Relaxed structures from a DFT study of Ti(cyclo[CCHCHCHCH]) adsorbed on Al-terminated Al3Ti(110)

They can include metastable forms and reference structures, such as a clean host or a free molecule. Learned potentials proposed many of the starting structures, and made any amorphous part.

A slab (Al66C5H4Ti19, net moment 1 μB), relaxed in rev-vdW-DF2 with the first 48 atoms held:
94
Lattice="10.842 0 0 -2.7105 12.9145 0 0 0 25" pbc="T T F"
Al 1.355 2.152 6
Al 4.066 2.152 6
Al 6.776 2.152 6
Al 9.487 2.152 6
Al -1.355 6.457 6
Al 1.355 6.457 6
Al 4.066 6.457 6
Al 6.776 6.457 6
Al -1.355 10.762 6
Al 1.355 10.762 6
Al 4.066 10.762 6
Al 6.776 10.762 6
Al 0 0 7.355
Ti 2.711 0 7.355
Al 5.421 0 7.355
Ti 8.132 0 7.355
Ti 0 4.305 7.355
Al 2.71 4.305 7.355
Ti 5.421 4.305 7.355
Al 8.132 4.305 7.355
Al 0 8.61 7.355
Ti 2.711 8.61 7.355
Al 5.421 8.61 7.355
Ti 8.131 8.61 7.355
Al 1.355 2.152 8.71
Al 4.066 2.152 8.71
Al 6.776 2.152 8.71
Al 9.487 2.152 8.71
Al -1.355 6.457 8.71
Al 1.355 6.457 8.71
Al 4.066 6.457 8.71
Al 6.776 6.457 8.71
Al -1.355 10.762 8.71
Al 1.355 10.762 8.71
Al 4.066 10.762 8.71
Al 6.776 10.762 8.71
Ti 0 0 10.066
Al 2.711 0 10.066
Ti 5.421 0 10.066
Al 8.132 0 10.066
Al 0 4.305 10.066
Ti 2.71 4.305 10.066
Al 5.421 4.305 10.066
Ti 8.132 4.305 10.066
Ti 0 8.61 10.066
Al 2.711 8.61 10.066
Ti 5.421 8.61 10.066
Al 8.131 8.61 10.066
Al 1.36 2.134 11.367
Al 6.769 2.146 11.383
Al 9.483 2.135 11.445
Al 4.069 2.158 11.403
Al -1.347 6.469 11.427
Al 1.359 6.482 11.432
Al 4.078 6.456 11.404
Al 6.779 6.459 11.403
Al -1.356 10.764 11.405
Al 1.353 10.759 11.404
Al 4.068 10.762 11.407
Al 6.779 10.763 11.412
Ti 0.023 4.279 12.66
Ti 2.715 0.008 12.774
Ti 8.126 0.009 12.779
Ti 5.436 4.311 12.786
Ti 2.73 8.622 12.773
Ti 8.149 8.6 12.789
Al 0.012 8.618 12.942
Al 2.709 12.896 12.949
Al -0.004 0.035 12.997
Al 8.164 4.255 12.969
Al 2.718 4.359 12.989
Al 5.442 8.635 12.961
Al 1.409 2.134 14.018
Al 6.741 2.136 14.02
Al 6.81 6.467 14.05
Al 4.083 2.149 14.052
Al -1.303 6.452 14.146
Al 4.11 6.482 14.069
Al -1.347 10.761 14.059
Al 1.361 10.761 14.062
Al 4.082 10.776 14.063
Al 6.79 10.777 14.068
Al 1.415 6.591 14.165
Al 9.428 2.062 14.333
Ti 0.233 4.34 15.237
C 9.799 2.724 16.18
H 8.289 4.377 16.391
H 0.928 1.754 16.718
C 9.266 3.974 16.653
C 0.27 2.621 16.779
C 0.53 3.794 17.546
C -0.616 4.625 17.473
H -0.732 5.593 17.958
H 1.439 4.013 18.104

A slab (Al66C5H4Ti19, net moment 0.2 μB), relaxed in rev-vdW-DF2 with the first 48 atoms held:
94
Lattice="10.842 0 0 -2.7105 12.9145 0 0 0 25" pbc="T T F"
Al 1.355 2.152 6
Al 4.066 2.152 6
Al 6.776 2.152 6
Al 9.487 2.152 6
Al -1.355 6.457 6
Al 1.355 6.457 6
Al 4.066 6.457 6
Al 6.776 6.457 6
Al -1.355 10.762 6
Al 1.355 10.762 6
Al 4.066 10.762 6
Al 6.776 10.762 6
Al 0 0 7.355
Ti 2.711 0 7.355
Al 5.421 0 7.355
Ti 8.132 0 7.355
Ti 0 4.305 7.355
Al 2.71 4.305 7.355
Ti 5.421 4.305 7.355
Al 8.132 4.305 7.355
Al 0 8.61 7.355
Ti 2.711 8.61 7.355
Al 5.421 8.61 7.355
Ti 8.131 8.61 7.355
Al 1.355 2.152 8.71
Al 4.066 2.152 8.71
Al 6.776 2.152 8.71
Al 9.487 2.152 8.71
Al -1.355 6.457 8.71
Al 1.355 6.457 8.71
Al 4.066 6.457 8.71
Al 6.776 6.457 8.71
Al -1.355 10.762 8.71
Al 1.355 10.762 8.71
Al 4.066 10.762 8.71
Al 6.776 10.762 8.71
Ti 0 0 10.066
Al 2.711 0 10.066
Ti 5.421 0 10.066
Al 8.132 0 10.066
Al 0 4.305 10.066
Ti 2.71 4.305 10.066
Al 5.421 4.305 10.066
Ti 8.132 4.305 10.066
Ti 0 8.61 10.066
Al 2.711 8.61 10.066
Ti 5.421 8.61 10.066
Al 8.131 8.61 10.066
Al 4.083 2.127 11.38
Al 6.777 2.15 11.397
Al 9.476 2.158 11.384
Al 1.344 6.474 11.444
Al 4.064 6.479 11.415
Al 6.768 6.464 11.406
Al 9.478 6.456 11.401
Al -1.347 10.757 11.41
Al 1.36 10.762 11.399
Al 4.071 10.762 11.403
Al 6.782 10.763 11.409
Al 1.348 2.126 11.454
Al 2.687 4.262 12.733
Ti -0.007 4.298 12.788
Ti 5.387 4.309 12.831
Ti 2.718 8.632 12.762
Ti 8.14 8.614 12.786
Ti 0.017 12.902 12.756
Ti 5.426 12.911 12.775
Al 5.427 8.617 12.942
Al 8.12 4.316 12.954
Al 0.019 8.594 12.988
Al -2.699 12.91 12.974
Al 2.717 12.906 12.957
Al 4.058 2.128 14.022
Al 6.789 2.14 14.038
Al 9.473 2.153 14.013
Al -1.339 6.468 14.045
Al 1.401 6.38 14.143
Al 4.068 6.512 14.087
Al 6.797 6.474 14.054
Al -1.346 10.769 14.066
Al 1.357 10.768 14.053
Al 4.074 10.759 14.061
Al 6.782 10.757 14.067
Al 1.346 2.078 14.322
Ti 2.978 4.318 15.334
C 1.64 2.711 16.192
H 0.133 4.37 16.355
C 1.094 3.959 16.658
H 3.585 1.729 16.79
C 2.922 2.592 16.851
C 2.024 4.602 17.514
C 3.16 3.756 17.633
H 1.899 5.571 17.994
H 4.049 3.967 18.225

A slab (Al66C5H4Ti19, net moment 1 μB), relaxed in rev-vdW-DF2 with the first 48 atoms held:
94
Lattice="10.842 0 0 -2.7105 12.9145 0 0 0 25" pbc="T T F"
Al 1.355 2.152 6
Al 4.066 2.152 6
Al 6.776 2.152 6
Al 9.487 2.152 6
Al -1.355 6.457 6
Al 1.355 6.457 6
Al 4.066 6.457 6
Al 6.776 6.457 6
Al -1.355 10.762 6
Al 1.355 10.762 6
Al 4.066 10.762 6
Al 6.776 10.762 6
Al 0 0 7.355
Ti 2.711 0 7.355
Al 5.421 0 7.355
Ti 8.132 0 7.355
Ti 0 4.305 7.355
Al 2.71 4.305 7.355
Ti 5.421 4.305 7.355
Al 8.132 4.305 7.355
Al 0 8.61 7.355
Ti 2.711 8.61 7.355
Al 5.421 8.61 7.355
Ti 8.131 8.61 7.355
Al 1.355 2.152 8.71
Al 4.066 2.152 8.71
Al 6.776 2.152 8.71
Al 9.487 2.152 8.71
Al -1.355 6.457 8.71
Al 1.355 6.457 8.71
Al 4.066 6.457 8.71
Al 6.776 6.457 8.71
Al -1.355 10.762 8.71
Al 1.355 10.762 8.71
Al 4.066 10.762 8.71
Al 6.776 10.762 8.71
Ti 0 0 10.066
Al 2.711 0 10.066
Ti 5.421 0 10.066
Al 8.132 0 10.066
Al 0 4.305 10.066
Ti 2.71 4.305 10.066
Al 5.421 4.305 10.066
Ti 8.132 4.305 10.066
Ti 0 8.61 10.066
Al 2.711 8.61 10.066
Ti 5.421 8.61 10.066
Al 8.131 8.61 10.066
Al 1.357 2.155 11.404
Al 4.066 2.151 11.405
Al 6.773 2.152 11.412
Al 9.484 2.153 11.407
Al 1.352 6.433 11.432
Al 4.057 6.446 11.428
Al 6.773 6.456 11.403
Al 9.475 6.458 11.404
Al -1.359 10.757 11.402
Al 1.351 10.78 11.367
Al 4.069 10.78 11.444
Al 6.783 10.769 11.383
Ti 2.688 8.636 12.66
Ti -0.019 4.294 12.773
Ti 5.404 4.315 12.789
Ti 8.117 8.604 12.786
Ti -0.003 12.907 12.774
Ti 5.428 12.906 12.778
Al 0.002 0.019 12.949
Al 2.699 4.297 12.943
Al 8.111 4.28 12.961
Al -0.008 8.557 12.988
Al 5.389 8.66 12.97
Al 2.715 12.881 12.996
Al 1.303 10.78 14.019
Al 6.814 10.78 14.02
Al 6.763 2.139 14.068
Al 9.472 2.139 14.063
Al 1.35 2.154 14.062
Al 4.059 2.154 14.059
Al 6.744 6.448 14.05
Al 9.444 6.433 14.069
Al 4.015 6.462 14.147
Al -1.371 10.766 14.052
Al 1.298 6.326 14.165
Al 4.126 10.857 14.33
Ti 2.485 8.577 15.238
C 3.756 10.198 16.177
H 5.27 8.549 16.391
C 4.292 8.951 16.654
H 1.782 11.163 16.716
C 2.443 10.298 16.777
C 3.335 8.299 17.475
C 2.186 9.127 17.546
H 3.455 7.333 17.962
H 1.278 8.907 18.105

A slab (Al66C5H4Ti19, net moment 0.6 μB), relaxed in rev-vdW-DF2 with the first 48 atoms held:
94
Lattice="10.842 0 0 -2.7105 12.9145 0 0 0 25" pbc="T T F"
Al 1.355 2.152 6
Al 4.066 2.152 6
Al 6.776 2.152 6
Al 9.487 2.152 6
Al -1.355 6.457 6
Al 1.355 6.457 6
Al 4.066 6.457 6
Al 6.776 6.457 6
Al -1.355 10.762 6
Al 1.355 10.762 6
Al 4.066 10.762 6
Al 6.776 10.762 6
Al 0 0 7.355
Ti 2.711 0 7.355
Al 5.421 0 7.355
Ti 8.132 0 7.355
Ti 0 4.305 7.355
Al 2.71 4.305 7.355
Ti 5.421 4.305 7.355
Al 8.132 4.305 7.355
Al 0 8.61 7.355
Ti 2.711 8.61 7.355
Al 5.421 8.61 7.355
Ti 8.131 8.61 7.355
Al 1.355 2.152 8.71
Al 4.066 2.152 8.71
Al 6.776 2.152 8.71
Al 9.487 2.152 8.71
Al -1.355 6.457 8.71
Al 1.355 6.457 8.71
Al 4.066 6.457 8.71
Al 6.776 6.457 8.71
Al -1.355 10.762 8.71
Al 1.355 10.762 8.71
Al 4.066 10.762 8.71
Al 6.776 10.762 8.71
Ti 0 0 10.066
Al 2.711 0 10.066
Ti 5.421 0 10.066
Al 8.132 0 10.066
Al 0 4.305 10.066
Ti 2.71 4.305 10.066
Al 5.421 4.305 10.066
Ti 8.132 4.305 10.066
Ti 0 8.61 10.066
Al 2.711 8.61 10.066
Ti 5.421 8.61 10.066
Al 8.131 8.61 10.066
Al 1.349 2.166 11.308
Al 4.063 2.17 11.432
Al 6.783 2.152 11.411
Al 1.348 6.466 11.405
Al 4.065 6.462 11.415
Al 6.771 6.452 11.414
Al 9.481 6.46 11.404
Al -1.359 10.741 11.434
Al 1.342 10.76 11.439
Al 4.056 10.754 11.406
Al 6.758 10.759 11.385
Al 9.494 2.133 11.495
Ti 2.673 0.048 12.695
Ti -0.006 4.325 12.743
Ti 5.411 4.289 12.807
Ti 2.674 8.625 12.798
Ti 8.095 8.617 12.783
Ti 5.392 12.898 12.768
Al 5.403 0.007 12.903
Al 2.715 4.367 12.943
Al 8.105 12.852 12.901
Al 8.139 4.279 13.034
Al -0.027 8.639 12.965
Al 5.377 8.585 12.953
Al 1.32 2.276 13.915
Al 6.686 10.733 14.016
Al 4.048 2.118 14.117
Al 6.786 2.113 14.071
Al 1.324 6.475 14.063
Al 4.044 6.473 14.084
Al 6.752 6.453 14.067
Al 9.469 6.467 14.055
Al 3.997 10.778 14.057
Al 1.248 10.855 14.144
Al -1.461 10.667 14.189
Al 9.509 2.049 14.295
Ti 2.038 0.127 15.263
C 0.011 1.403 15.762
H 7.315 12.27 16.181
H 1.413 3.108 16.294
C 10.808 0.088 16.368
C 1.138 2.057 16.412
C 1.727 1.175 17.361
C -1.73 12.885 17.358
H 2.587 1.402 17.989
H -1.56 12.022 17.999

A slab (Al66C5H4Ti19, net moment 1 μB), relaxed in rev-vdW-DF2 with the first 48 atoms held:
94
Lattice="10.842 0 0 -2.7105 12.9145 0 0 0 25" pbc="T T F"
Al 1.355 2.152 6
Al 4.066 2.152 6
Al 6.776 2.152 6
Al 9.487 2.152 6
Al -1.355 6.457 6
Al 1.355 6.457 6
Al 4.066 6.457 6
Al 6.776 6.457 6
Al -1.355 10.762 6
Al 1.355 10.762 6
Al 4.066 10.762 6
Al 6.776 10.762 6
Al 0 0 7.355
Ti 2.711 0 7.355
Al 5.421 0 7.355
Ti 8.132 0 7.355
Ti 0 4.305 7.355
Al 2.71 4.305 7.355
Ti 5.421 4.305 7.355
Al 8.132 4.305 7.355
Al 0 8.61 7.355
Ti 2.711 8.61 7.355
Al 5.421 8.61 7.355
Ti 8.131 8.61 7.355
Al 1.355 2.152 8.71
Al 4.066 2.152 8.71
Al 6.776 2.152 8.71
Al 9.487 2.152 8.71
Al -1.355 6.457 8.71
Al 1.355 6.457 8.71
Al 4.066 6.457 8.71
Al 6.776 6.457 8.71
Al -1.355 10.762 8.71
Al 1.355 10.762 8.71
Al 4.066 10.762 8.71
Al 6.776 10.762 8.71
Ti 0 0 10.066
Al 2.711 0 10.066
Ti 5.421 0 10.066
Al 8.132 0 10.066
Al 0 4.305 10.066
Ti 2.71 4.305 10.066
Al 5.421 4.305 10.066
Ti 8.132 4.305 10.066
Ti 0 8.61 10.066
Al 2.711 8.61 10.066
Ti 5.421 8.61 10.066
Al 8.131 8.61 10.066
Al 1.353 2.15 11.404
Al 4.068 2.152 11.407
Al 6.779 2.153 11.412
Al 9.486 2.154 11.405
Al -1.351 6.439 11.367
Al 6.773 6.439 11.444
Al 1.359 6.462 11.402
Al 4.059 6.451 11.383
Al -1.352 10.787 11.432
Al 1.367 10.761 11.404
Al 4.069 10.763 11.403
Al 6.784 10.774 11.427
Ti 8.154 8.584 12.66
Ti 2.729 0.011 12.773
Ti 0.003 4.313 12.774
Ti 5.414 4.313 12.778
Ti 2.725 8.615 12.786
Ti 5.437 12.904 12.789
Al 0.011 0.008 12.942
Al 2.708 4.286 12.949
Al 5.441 0.025 12.961
Al 8.127 4.338 12.996
Al 5.453 8.559 12.97
Al 0.007 8.663 12.988
Al -1.303 6.44 14.019
Al 4.028 6.44 14.02
Al 4.097 10.771 14.05
Al 1.36 2.151 14.062
Al 4.08 2.166 14.063
Al 6.789 2.166 14.068
Al 9.494 2.151 14.059
Al 1.37 6.454 14.052
Al 1.398 10.786 14.069
Al 6.826 10.758 14.146
Al -1.298 10.893 14.165
Al 6.716 6.361 14.331
Ti 8.354 8.644 15.237
C 7.083 7.022 16.177
H 5.565 8.669 16.384
C 6.544 8.269 16.65
H 9.059 6.063 16.721
C 8.395 6.926 16.78
C 8.648 8.1 17.547
C 7.498 8.926 17.471
H 7.375 9.892 17.956
H -1.287 8.322 18.107
